Relaxed structures from a DFT study of these cases:
- (cyclopentadienyl)tris(dimethylamido)hafnium adsorbed on a full inhibitor layer of iodoethane (bound by EtI → C2H4* + I* + ½ H2; 2.7 per nm²) on bare W(110)
- the reaction HfCp(NMe2)3 → C11H22HfN3* + H* (by C-H scission; HfCp(NMe2)3 = (cyclopentadienyl)tris(dimethylamido)hafnium) at a full inhibitor layer of iodoethane (bound by EtI → C2H4* + I* + ½ H2; 2.7 per nm²) on bare W(110)
- the reaction [I]* + HfCp(NMe2)3 → NMe2* + [I]Hf(C5H5)(NMe2)2 (HfCp(NMe2)3 = (cyclopentadienyl)tris(dimethylamido)hafnium) at a full inhibitor layer of iodoethane (bound by EtI → C2H4* + I* + ½ H2; 2.7 per nm²) on bare W(110)
- the reaction HfCp(NMe2)3 → Hf(C5H5)(NMe2)2* + NMe2* (HfCp(NMe2)3 = (cyclopentadienyl)tris(dimethylamido)hafnium) at a full inhibitor layer of iodoethane (bound by EtI → C2H4* + I* + ½ H2; 2.7 per nm²) on bare W(110)
- (cyclopentadienyl)tris(dimethylamido)hafnium adsorbed on a full inhibitor layer of iodoethane (bound by EtI → C2H4* + I* + ½ H2; 2.7 per nm²), less one molecule per cell, on bare W(110)
- the reaction HfCp(NMe2)3 → C11H22HfN3* + H* (by C-H scission; HfCp(NMe2)3 = (cyclopentadienyl)tris(dimethylamido)hafnium) at a full inhibitor layer of iodoethane (bound by EtI → C2H4* + I* + ½ H2; 2.7 per nm²), less one molecule per cell, on bare W(110)

They can include metastable forms and reference structures, such as a clean host or a free molecule. Learned potentials proposed many of the starting structures, and made any amorphous part.

A slab (C19H39HfI4N3W84), relaxed in r2SCAN+rVV10 with the first 42 atoms held:
150
Lattice="12.9382 0 0 -5.9863 11.47 0 0 0 30" pbc="T T F"
W 3.862 0.273 6
W 11.586 0.819 6
W 6.373 1.365 6
W 1.159 1.912 6
W 8.883 2.458 6
W 3.669 3.004 6
W -1.545 3.55 6
W 6.179 4.096 6
W 0.965 4.643 6
W 8.69 5.189 6
W 3.476 5.735 6
W -1.738 6.281 6
W 5.986 6.827 6
W 0.772 7.374 6
W 8.497 7.92 6
W 3.283 8.466 6
W -1.931 9.012 6
W 5.793 9.558 6
W 0.579 10.104 6
W -4.635 10.651 6
W 3.09 11.197 6
W 0 0 8.235
W 7.724 0.546 8.235
W 2.51 1.092 8.235
W 10.235 1.639 8.235
W 5.021 2.185 8.235
W -0.193 2.731 8.235
W 7.531 3.277 8.235
W 2.317 3.823 8.235
W 10.042 4.37 8.235
W 4.828 4.916 8.235
W -0.386 5.462 8.235
W 7.338 6.008 8.235
W 2.124 6.554 8.235
W -3.09 7.101 8.235
W 4.635 7.647 8.235
W -0.579 8.193 8.235
W 7.145 8.739 8.235
W 1.931 9.285 8.235
W -3.283 9.832 8.235
W 4.441 10.378 8.235
W -0.772 10.924 8.235
W 1.152 1.914 10.443
W 3.854 0.264 10.479
W 11.585 0.808 10.484
W 6.371 1.373 10.508
W 8.877 2.458 10.462
W 3.678 3.001 10.454
W -1.54 3.562 10.455
W 6.172 4.092 10.467
W 0.962 4.633 10.468
W 8.686 5.18 10.471
W 3.482 5.743 10.47
W -1.732 6.278 10.486
W 5.991 6.83 10.466
W 0.759 7.373 10.47
W 8.493 7.921 10.467
W 3.296 8.48 10.467
W -1.922 9.019 10.49
W 5.784 9.535 10.488
W 0.575 10.1 10.476
W -4.63 10.64 10.467
W 3.081 11.201 10.464
W 0.011 0.02 12.613
W 7.711 0.584 12.634
W 2.474 1.058 12.596
W 10.242 1.609 12.619
W 2.304 3.872 12.612
W 10.022 4.323 12.635
W 4.754 4.901 12.633
W 7.399 5.998 12.61
W 2.144 6.584 12.623
W -3.064 7.033 12.62
W 1.933 9.3 12.59
W 5.015 2.248 12.657
W -0.204 2.696 12.721
W -0.367 5.431 12.736
W 4.623 7.622 12.748
W -0.563 8.205 12.656
W 7.161 8.665 12.655
W -3.293 9.817 12.674
W 4.479 10.409 12.748
W 7.534 3.284 12.758
W -0.807 10.901 12.751
C 0.744 3.83 14.424
C 10.415 0.306 14.583
H 1.864 3.816 14.629
C 8.704 3.845 14.598
C 7.482 4.658 14.573
C 4.675 6.294 14.575
C 3.438 7.081 14.585
C 5.646 10.957 14.582
H 12.576 0.077 14.711
H 10.65 1.404 14.675
H 9.644 4.461 14.701
H 4.48 5.176 14.673
H 7.707 5.765 14.668
H 2.498 6.447 14.67
C 0.047 2.615 14.911
H 0.397 4.766 14.89
I 3.974 1.035 14.97
I -1.333 6.934 15.013
I 1.048 10.484 14.972
I -4.46 9.033 15.166
H 9.629 0.049 15.287
H 0.706 1.865 15.339
H 8.761 3.014 15.299
H 6.676 4.4 15.256
H 5.473 6.568 15.263
H 3.345 7.909 15.286
H 5.699 10.108 15.259
H -0.812 2.82 15.545
H 2.798 4.716 16.327
H 10.588 3.957 16.718
H 1.034 0.083 16.815
H 2.928 3.143 17.135
H 1.273 6.4 17.233
C 2.823 4.216 17.308
H -1.031 4.976 17.305
H 12.485 0.862 17.375
C -1.839 4.317 17.625
C 0.476 0.399 17.709
H 3.733 4.578 17.817
H 10.09 1.864 17.911
H 3.08 0.359 18.053
N 1.626 4.493 18.07
H 10.363 4.917 18.186
C 1.427 5.919 18.214
H 7.182 10.949 18.265
N -1.313 3.223 18.406
N 1.26 1.32 18.51
H 2.291 6.416 18.684
C 10.581 2.302 18.795
H 0.544 6.138 18.823
C 2.497 0.692 18.925
Hf 0.575 3.124 19.167
H 10.985 1.471 19.381
H 9.795 2.789 19.395
H 3.123 1.383 19.492
H -3.667 11.271 19.549
H 1.911 5.342 21.059
C 1.35 4.434 21.221
H -0.762 5.143 21.247
H 2.946 2.887 21.326
C -0.054 4.33 21.319
C 1.895 3.135 21.354
C 0.826 2.228 21.543
C -0.379 2.964 21.517
H 11.564 2.562 21.63
H 0.916 1.159 21.667

A slab (C19H39HfI4N3W84), relaxed in r2SCAN+rVV10 with the first 42 atoms held:
150
Lattice="12.9382 0 0 -5.9863 11.47 0 0 0 30" pbc="T T F"
W 3.862 0.273 6
W 11.586 0.819 6
W 6.373 1.365 6
W 1.159 1.912 6
W 8.883 2.458 6
W 3.669 3.004 6
W -1.545 3.55 6
W 6.179 4.096 6
W 0.965 4.643 6
W 8.69 5.189 6
W 3.476 5.735 6
W -1.738 6.281 6
W 5.986 6.827 6
W 0.772 7.374 6
W 8.497 7.92 6
W 3.283 8.466 6
W -1.931 9.012 6
W 5.793 9.558 6
W 0.579 10.104 6
W -4.635 10.651 6
W 3.09 11.197 6
W 0 0 8.235
W 7.724 0.546 8.235
W 2.51 1.092 8.235
W 10.235 1.639 8.235
W 5.021 2.185 8.235
W -0.193 2.731 8.235
W 7.531 3.277 8.235
W 2.317 3.823 8.235
W 10.042 4.37 8.235
W 4.828 4.916 8.235
W -0.386 5.462 8.235
W 7.338 6.008 8.235
W 2.124 6.554 8.235
W -3.09 7.101 8.235
W 4.635 7.647 8.235
W -0.579 8.193 8.235
W 7.145 8.739 8.235
W 1.931 9.285 8.235
W -3.283 9.832 8.235
W 4.441 10.378 8.235
W -0.772 10.924 8.235
W 1.153 1.914 10.443
W 3.854 0.264 10.479
W 11.585 0.808 10.483
W 6.371 1.374 10.508
W 8.877 2.458 10.461
W 3.678 3.001 10.455
W -1.539 3.562 10.455
W 6.172 4.092 10.467
W 0.962 4.633 10.468
W 8.685 5.181 10.471
W 3.482 5.743 10.471
W -1.732 6.279 10.485
W 5.991 6.83 10.466
W 0.759 7.372 10.469
W 8.492 7.922 10.468
W 3.296 8.48 10.466
W -1.922 9.019 10.489
W 5.784 9.535 10.487
W 0.574 10.1 10.476
W -4.63 10.641 10.468
W 3.08 11.201 10.464
W 0.01 0.022 12.614
W 7.711 0.583 12.634
W 2.474 1.057 12.598
W 10.242 1.61 12.618
W 2.305 3.871 12.612
W 10.024 4.325 12.634
W 4.756 4.9 12.633
W 7.4 6 12.611
W 2.145 6.583 12.622
W -3.065 7.034 12.619
W 1.933 9.299 12.589
W 5.015 2.249 12.658
W -0.205 2.696 12.721
W -0.364 5.433 12.736
W 4.623 7.623 12.748
W -0.565 8.203 12.656
W 7.16 8.667 12.656
W -3.294 9.817 12.675
W 4.478 10.41 12.748
W -0.808 10.9 12.75
W 7.535 3.285 12.761
C 0.741 3.835 14.421
C 10.413 0.307 14.582
H 1.859 3.816 14.63
C 8.708 3.846 14.6
C 7.487 4.659 14.575
C 4.677 6.294 14.573
C 3.439 7.08 14.585
C 5.645 10.961 14.581
H 12.575 0.083 14.708
H 10.646 1.405 14.674
H 9.65 4.46 14.702
H 4.485 5.176 14.671
H 7.71 5.767 14.668
H 2.5 6.444 14.668
C 0.035 2.626 14.912
H 0.396 4.775 14.881
I 3.975 1.03 14.969
I -1.346 6.933 15.013
I 1.05 10.484 14.973
I -4.46 9.05 15.171
H 9.628 0.049 15.287
H 8.765 3.014 15.3
H 6.68 4.401 15.257
H 5.474 6.569 15.263
H 3.343 7.906 15.286
H 5.701 10.113 15.26
H 0.687 1.877 15.35
H -0.826 2.842 15.541
H 2.822 4.712 16.285
H 0.994 0.101 16.82
H 10.572 3.954 16.801
H 2.972 3.155 17.118
H 1.284 6.399 17.18
C 2.858 4.229 17.274
H -0.992 4.958 17.278
H -0.466 0.906 17.417
C 0.465 0.43 17.727
C -1.803 4.341 17.666
H 3.769 4.608 17.769
H 3.083 0.36 18.007
N 1.665 4.508 18.039
H 10.071 1.945 18.081
H -2.495 4.99 18.228
C 1.455 5.934 18.165
H 7.173 10.986 18.293
N 1.283 1.341 18.504
N -1.274 3.268 18.474
H 2.32 6.445 18.618
H 0.577 6.155 18.781
C 2.52 0.697 18.891
C 10.614 2.387 18.933
Hf 0.637 3.155 19.176
H 3.166 1.378 19.449
H 11.022 1.557 19.517
H -3.643 11.276 19.515
H 9.87 2.908 19.557
H 1.881 5.455 21.018
H 3.128 3.093 21.2
C 1.406 4.503 21.199
C 2.064 3.253 21.292
H -0.753 5.034 21.346
C 0.023 4.283 21.373
C 1.085 2.26 21.528
H 1.269 1.202 21.637
C -0.177 2.894 21.574
H -1.127 2.409 21.738

A slab (C19H39HfI4N3W84), relaxed in r2SCAN+rVV10 with the first 42 atoms held:
150
Lattice="12.9382 0 0 -5.9863 11.47 0 0 0 30" pbc="T T F"
W 3.862 0.273 6
W 11.586 0.819 6
W 6.373 1.365 6
W 1.159 1.912 6
W 8.883 2.458 6
W 3.669 3.004 6
W -1.545 3.55 6
W 6.179 4.096 6
W 0.965 4.643 6
W 8.69 5.189 6
W 3.476 5.735 6
W -1.738 6.281 6
W 5.986 6.827 6
W 0.772 7.374 6
W 8.497 7.92 6
W 3.283 8.466 6
W -1.931 9.012 6
W 5.793 9.558 6
W 0.579 10.104 6
W -4.635 10.651 6
W 3.09 11.197 6
W 0 0 8.235
W 7.724 0.546 8.235
W 2.51 1.092 8.235
W 10.235 1.639 8.235
W 5.021 2.185 8.235
W -0.193 2.731 8.235
W 7.531 3.277 8.235
W 2.317 3.823 8.235
W 10.042 4.37 8.235
W 4.828 4.916 8.235
W -0.386 5.462 8.235
W 7.338 6.008 8.235
W 2.124 6.554 8.235
W -3.09 7.101 8.235
W 4.635 7.647 8.235
W -0.579 8.193 8.235
W 7.145 8.739 8.235
W 1.931 9.285 8.235
W -3.283 9.832 8.235
W 4.441 10.378 8.235
W -0.772 10.924 8.235
W 1.151 1.915 10.437
W -1.536 3.558 10.446
W 3.858 0.263 10.472
W 11.585 0.808 10.481
W 6.373 1.374 10.518
W 8.873 2.457 10.468
W 3.681 3.002 10.465
W 6.172 4.089 10.488
W 0.963 4.637 10.468
W 8.686 5.179 10.464
W 3.479 5.75 10.468
W -1.729 6.28 10.482
W 5.988 6.83 10.466
W 0.76 7.375 10.468
W 8.497 7.924 10.47
W 3.295 8.481 10.459
W -1.923 9.022 10.49
W 5.785 9.533 10.487
W 0.575 10.1 10.47
W -4.63 10.639 10.469
W 3.081 11.203 10.462
W 0.005 0.018 12.611
W 2.47 1.076 12.573
W 10.243 1.612 12.61
W 2.291 3.875 12.609
W 10.04 4.336 12.619
W 7.404 5.996 12.599
W 2.146 6.58 12.617
W -3.051 7.048 12.608
W 1.936 9.306 12.573
W 7.699 0.583 12.653
W 4.995 2.228 12.711
W -0.203 2.697 12.72
W 4.758 4.918 12.675
W -0.374 5.445 12.733
W 4.624 7.617 12.744
W -0.564 8.197 12.662
W 7.165 8.677 12.66
W -3.302 9.811 12.682
W 4.48 10.409 12.746
W -0.794 10.914 12.735
W 7.591 3.285 12.791
H 5.18 3.554 13.959
C 0.75 3.816 14.447
C 10.392 0.31 14.569
H 1.869 3.797 14.649
C 8.803 3.945 14.598
H 9.73 4.604 14.629
C 7.567 4.737 14.559
H 7.781 5.857 14.615
C 4.66 6.404 14.622
C 3.398 7.154 14.584
C 5.624 10.965 14.589
H 12.555 0.078 14.719
H 10.614 1.411 14.656
H 4.502 5.299 14.749
H 2.478 6.494 14.68
C 0.036 2.602 14.911
H 0.398 4.756 14.895
I 3.828 0.812 14.978
I 1.044 10.418 14.984
I -1.292 6.957 15.076
H 3.273 8.011 15.241
I -4.506 9.056 15.22
H 9.593 0.048 15.259
H 0.667 1.832 15.348
H 6.776 4.507 15.266
H 5.458 6.731 15.288
H 5.667 10.111 15.262
H 8.921 3.172 15.352
H -0.844 2.814 15.513
H 6.293 1.835 15.666
H 4.941 3.51 16.258
H 7.922 1.575 16.535
C 6.967 2.088 16.478
H -1.859 4.211 16.742
H 10.648 1.697 16.93
H 8.329 5.324 17.06
C 5.385 3.674 17.243
N 6.697 3.033 17.337
H 5.48 4.747 17.422
H 7.175 6.617 17.388
C -2.055 4.213 17.821
C 8.066 6.112 17.784
H 8.892 6.834 17.775
C 10.393 1.876 17.982
H 4.711 3.26 17.999
H -2.377 5.217 18.099
N 9.884 3.221 18.182
H 9.653 1.122 18.267
H -1.101 4.01 18.327
H 11.304 1.697 18.572
Hf 8.052 3.579 18.955
N 7.828 5.561 19.117
H 7.782 0.565 19.777
H 6.567 7.117 19.767
H 5.487 1.931 19.919
C 7.486 6.592 20.065
H 8.281 7.347 20.129
C 7.645 1.514 20.277
C 6.427 2.237 20.352
C 8.637 2.251 20.964
H 9.673 1.971 21.078
C 6.666 3.419 21.084
H 7.334 6.171 21.057
H 5.941 4.19 21.295
C 8.035 3.438 21.45
H 8.535 4.217 22.006

A slab (C19H39HfI4N3W84), relaxed in r2SCAN+rVV10 with the first 42 atoms held:
150
Lattice="12.9382 0 0 -5.9863 11.47 0 0 0 30" pbc="T T F"
W 3.862 0.273 6
W 11.586 0.819 6
W 6.373 1.365 6
W 1.159 1.912 6
W 8.883 2.458 6
W 3.669 3.004 6
W -1.545 3.55 6
W 6.179 4.096 6
W 0.965 4.643 6
W 8.69 5.189 6
W 3.476 5.735 6
W -1.738 6.281 6
W 5.986 6.827 6
W 0.772 7.374 6
W 8.497 7.92 6
W 3.283 8.466 6
W -1.931 9.012 6
W 5.793 9.558 6
W 0.579 10.104 6
W -4.635 10.651 6
W 3.09 11.197 6
W 0 0 8.235
W 7.724 0.546 8.235
W 2.51 1.092 8.235
W 10.235 1.639 8.235
W 5.021 2.185 8.235
W -0.193 2.731 8.235
W 7.531 3.277 8.235
W 2.317 3.823 8.235
W 10.042 4.37 8.235
W 4.828 4.916 8.235
W -0.386 5.462 8.235
W 7.338 6.008 8.235
W 2.124 6.554 8.235
W -3.09 7.101 8.235
W 4.635 7.647 8.235
W -0.579 8.193 8.235
W 7.145 8.739 8.235
W 1.931 9.285 8.235
W -3.283 9.832 8.235
W 4.441 10.378 8.235
W -0.772 10.924 8.235
W -1.537 3.56 10.448
W 3.853 0.27 10.471
W 11.586 0.809 10.486
W 6.379 1.383 10.5
W 1.159 1.911 10.456
W 8.876 2.458 10.462
W 3.676 2.999 10.464
W 6.173 4.088 10.475
W 0.965 4.632 10.475
W 8.684 5.181 10.464
W 3.483 5.744 10.471
W -1.733 6.278 10.48
W 5.991 6.835 10.466
W 0.761 7.371 10.47
W 8.493 7.924 10.469
W 3.294 8.484 10.473
W -1.927 9.009 10.467
W 5.787 9.537 10.494
W 0.573 10.102 10.47
W -4.629 10.647 10.475
W 3.079 11.198 10.463
W -0.003 0.03 12.625
W 2.498 1.052 12.642
W 10.229 1.621 12.603
W 2.307 3.87 12.618
W 10.025 4.333 12.626
W 4.759 4.917 12.625
W 7.397 6.014 12.601
W 2.148 6.576 12.624
W -3.062 7.041 12.608
W 1.924 9.312 12.601
W -0.798 10.859 12.613
W 7.687 0.555 12.663
W 4.968 2.219 12.706
W -0.207 2.704 12.72
W -0.371 5.441 12.731
W -0.558 8.187 12.657
W 7.168 8.682 12.67
W -3.273 9.838 12.667
W 7.546 3.312 12.769
W 4.629 7.627 12.755
W 4.463 10.417 12.754
H 6.671 1.981 13.791
C 0.698 3.853 14.432
C 10.356 0.323 14.576
C 8.739 3.917 14.595
C 7.501 4.706 14.562
H 7.701 5.828 14.628
C 4.668 6.304 14.584
C 3.428 7.088 14.59
C 5.596 10.988 14.596
H 12.521 0.114 14.725
H 10.567 1.426 14.663
H 1.803 3.858 14.676
H 9.67 4.561 14.662
H 4.479 5.185 14.673
H 2.491 6.448 14.669
C -0.018 2.64 14.908
H 0.323 4.799 14.858
I 0.88 10.517 14.999
I -1.366 6.972 15.056
I 3.623 1.538 15.206
I -4.456 9.202 15.199
H 9.554 0.054 15.26
H 8.829 3.11 15.322
H 6.7 4.457 15.252
H 5.472 6.585 15.264
H 3.327 7.92 15.283
H 5.647 10.137 15.271
H 0.615 1.896 15.385
H -0.916 2.855 15.479
H 6.25 1.985 16.135
H -1.746 4.262 16.731
H 4.936 3.639 16.791
H 7.928 1.706 16.908
C 7.001 2.27 16.867
H 10.628 1.755 17.064
H 8.531 5.386 17.079
H 7.452 6.763 17.312
H 5.775 5.07 17.438
C 5.566 4.01 17.602
H 9.194 6.941 17.582
N 6.823 3.267 17.681
C 8.341 6.264 17.718
C -1.856 4.309 17.821
C 10.489 2.005 18.124
H -2.105 5.336 18.087
N 10.065 3.384 18.294
H -0.877 4.072 18.258
H 9.745 1.309 18.526
H 5.023 3.918 18.546
H 11.444 1.81 18.632
N 8.154 5.881 19.117
Hf 8.311 3.89 19.155
H 6.977 7.548 19.632
H 8.71 7.752 19.901
C 7.888 7.026 19.953
H 8.05 0.985 20.302
H 5.777 2.392 20.394
C 7.943 1.983 20.702
C 6.738 2.728 20.752
H 7.763 6.724 20.992
C 8.972 2.773 21.266
C 7.019 3.976 21.346
H 10.009 2.491 21.364
H 6.312 4.776 21.505
C 8.403 4.014 21.649
H 8.934 4.839 22.1

A slab (C8H16I4W84), relaxed in r2SCAN+rVV10 with the first 42 atoms held:
112
Lattice="12.9382 0 0 -5.9863 11.47 0 0 0 22.5" pbc="T T F"
W 3.862 0.273 6
W 11.586 0.819 6
W 6.373 1.365 6
W 1.159 1.912 6
W 8.883 2.458 6
W 3.669 3.004 6
W -1.545 3.55 6
W 6.179 4.096 6
W 0.965 4.643 6
W 8.69 5.189 6
W 3.476 5.735 6
W -1.738 6.281 6
W 5.986 6.827 6
W 0.772 7.374 6
W 8.497 7.92 6
W 3.283 8.466 6
W -1.931 9.012 6
W 5.793 9.558 6
W 0.579 10.104 6
W -4.635 10.651 6
W 3.09 11.197 6
W 0 0 8.235
W 7.724 0.546 8.235
W 2.51 1.092 8.235
W 10.235 1.639 8.235
W 5.021 2.185 8.235
W -0.193 2.731 8.235
W 7.531 3.277 8.235
W 2.317 3.823 8.235
W 10.042 4.37 8.235
W 4.828 4.916 8.235
W -0.386 5.462 8.235
W 7.338 6.008 8.235
W 2.124 6.554 8.235
W -3.09 7.101 8.235
W 4.635 7.647 8.235
W -0.579 8.193 8.235
W 7.145 8.739 8.235
W 1.931 9.285 8.235
W -3.283 9.832 8.235
W 4.441 10.378 8.235
W -0.772 10.924 8.235
W 3.852 0.272 10.468
W 11.589 0.809 10.488
W 6.381 1.381 10.491
W 1.159 1.912 10.458
W 8.878 2.459 10.459
W 3.676 3 10.459
W -1.54 3.561 10.455
W 6.172 4.089 10.468
W 0.964 4.63 10.475
W 8.683 5.18 10.471
W 3.483 5.743 10.469
W -1.734 6.278 10.482
W 5.992 6.832 10.467
W 0.761 7.373 10.47
W 8.49 7.923 10.469
W 3.296 8.481 10.47
W -1.926 9.009 10.47
W 5.788 9.536 10.495
W 0.574 10.102 10.472
W -4.627 10.649 10.475
W 3.082 11.197 10.463
W 0.006 0.037 12.624
W 7.703 0.58 12.637
W 10.225 1.611 12.608
W 2.297 3.874 12.616
W 10.017 4.328 12.632
W 4.758 4.909 12.618
W 7.401 6.01 12.613
W 2.148 6.589 12.623
W -3.068 7.036 12.613
W 1.931 9.302 12.608
W -0.79 10.874 12.62
W 2.499 1.058 12.654
W 4.996 2.232 12.666
W -0.217 2.706 12.73
W -0.377 5.443 12.726
W -0.557 8.194 12.66
W 7.17 8.674 12.666
W -3.262 9.849 12.665
W 4.471 10.407 12.749
W 7.525 3.289 12.755
W 4.63 7.626 12.751
C 0.699 3.874 14.421
C 10.366 0.315 14.573
C 8.697 3.843 14.599
C 7.472 4.65 14.571
C 4.667 6.285 14.576
C 3.433 7.076 14.586
C 5.609 10.984 14.585
H 12.527 0.121 14.719
H 10.588 1.414 14.669
H 1.802 3.867 14.673
H 9.638 4.455 14.708
H 4.464 5.171 14.667
H 7.689 5.761 14.665
H 2.494 6.442 14.668
H 0.337 4.832 14.833
C -0.045 2.691 14.924
I -1.399 6.934 15.024
I 0.885 10.576 14.956
I 3.74 1.635 15.164
I -4.448 9.189 15.166
H 9.576 0.05 15.27
H 8.751 3.009 15.295
H 6.666 4.389 15.254
H 5.464 6.553 15.268
H 3.339 7.904 15.285
H 5.666 10.136 15.262
H 0.575 1.938 15.405
H -0.927 2.944 15.509

A slab (C19H39HfI4N3W84), relaxed in r2SCAN+rVV10 with the first 42 atoms held:
150
Lattice="12.9382 0 0 -5.9863 11.47 0 0 0 30" pbc="T T F"
W 3.862 0.273 6
W 11.586 0.819 6
W 6.373 1.365 6
W 1.159 1.912 6
W 8.883 2.458 6
W 3.669 3.004 6
W -1.545 3.55 6
W 6.179 4.096 6
W 0.965 4.643 6
W 8.69 5.189 6
W 3.476 5.735 6
W -1.738 6.281 6
W 5.986 6.827 6
W 0.772 7.374 6
W 8.497 7.92 6
W 3.283 8.466 6
W -1.931 9.012 6
W 5.793 9.558 6
W 0.579 10.104 6
W -4.635 10.651 6
W 3.09 11.197 6
W 0 0 8.235
W 7.724 0.546 8.235
W 2.51 1.092 8.235
W 10.235 1.639 8.235
W 5.021 2.185 8.235
W -0.193 2.731 8.235
W 7.531 3.277 8.235
W 2.317 3.823 8.235
W 10.042 4.37 8.235
W 4.828 4.916 8.235
W -0.386 5.462 8.235
W 7.338 6.008 8.235
W 2.124 6.554 8.235
W -3.09 7.101 8.235
W 4.635 7.647 8.235
W -0.579 8.193 8.235
W 7.145 8.739 8.235
W 1.931 9.285 8.235
W -3.283 9.832 8.235
W 4.441 10.378 8.235
W -0.772 10.924 8.235
W 3.868 0.276 10.472
W 11.592 0.812 10.475
W 6.382 1.374 10.485
W 1.187 1.941 10.465
W 8.896 2.454 10.453
W 3.668 3.01 10.487
W -1.539 3.555 10.46
W 6.164 4.093 10.464
W 0.964 4.637 10.487
W 8.663 5.178 10.453
W 3.467 5.721 10.495
W -1.732 6.282 10.472
W 5.986 6.825 10.467
W 0.761 7.373 10.46
W 8.502 7.918 10.461
W 3.288 8.48 10.47
W -1.93 9.013 10.469
W 5.793 9.533 10.486
W 0.575 10.097 10.497
W -4.636 10.645 10.457
W 3.09 11.201 10.458
W 0.024 0.015 12.56
W 7.804 0.575 12.626
W 2.544 1.102 12.641
W 10.236 1.59 12.634
W 5.06 2.18 12.629
W 10.026 4.384 12.576
W 7.333 6.009 12.592
W 2.07 6.519 12.592
W 1.914 9.288 12.624
W -3.294 9.808 12.601
W -0.255 2.741 12.682
W 4.812 4.937 12.678
W -0.422 5.441 12.672
W -3.12 7.151 12.659
W 4.59 7.594 12.717
W -0.605 8.14 12.683
W 7.119 8.751 12.677
W -0.758 10.932 12.688
W 7.558 3.274 12.784
W 4.473 10.362 12.779
W 2.298 3.79 12.865
C -1.495 3.998 14.365
C 6.239 10.305 14.372
C 11.552 2.509 14.531
C 5.956 3.159 14.511
H 10.327 4.282 14.52
C 3.24 7.271 14.503
H 2.319 6.632 14.615
H 10.538 2.045 14.726
H 5.465 2.176 14.746
C 4.485 6.495 14.661
H 6.836 11.221 14.664
H 6.831 9.439 14.763
C 7.38 3.165 14.938
H 4.267 5.43 14.855
C 4.842 10.342 14.922
N 2.272 3.795 14.964
H 5.376 3.959 14.972
I 1.148 10.763 15.01
H -1.005 4.616 15.123
I 8.223 6.925 15.119
H 3.083 8.15 15.124
I -2.874 10.967 15.085
H 0.912 5.372 15.218
H -0.732 2.131 15.324
H 3.657 2.261 15.323
H 5.252 6.866 15.34
H 7.731 2.25 15.408
H 7.657 4.058 15.492
I -0.822 7.509 15.457
H 4.574 9.467 15.511
H 4.588 11.259 15.456
C 1.507 4.645 15.758
C 3.018 2.94 15.865
H 9.436 3.924 16.449
H 0.673 4.029 16.361
H 2.315 2.339 16.465
H 3.621 3.535 16.571
H 2.085 5.127 16.557
H 0.778 0.215 16.921
H 12.112 0.937 17.09
H -2.308 4.993 17.149
H 9.353 1.519 17.156
C 9.955 4.156 17.384
C 0.061 0.623 17.644
N 10.681 2.99 17.87
H 0.929 6.393 17.998
C 9.803 1.864 18.097
Hf -0.334 3.459 18.149
H 9.214 4.516 18.111
H 6.713 11.283 18.322
H 2.549 0.824 18.362
N 0.659 1.737 18.389
H 10.348 1.03 18.541
H 8.98 2.135 18.772
C 0.626 5.704 18.774
H -1.518 6.229 19.029
C 1.851 1.284 19.075
H 2.482 4.553 19.216
C -0.673 5.626 19.326
C 1.44 4.744 19.426
H 2.364 2.11 19.563
H 1.609 0.523 19.828
C -0.679 4.594 20.294
C 0.634 4.053 20.357
H -1.525 4.28 20.886
H 0.947 3.248 21.003
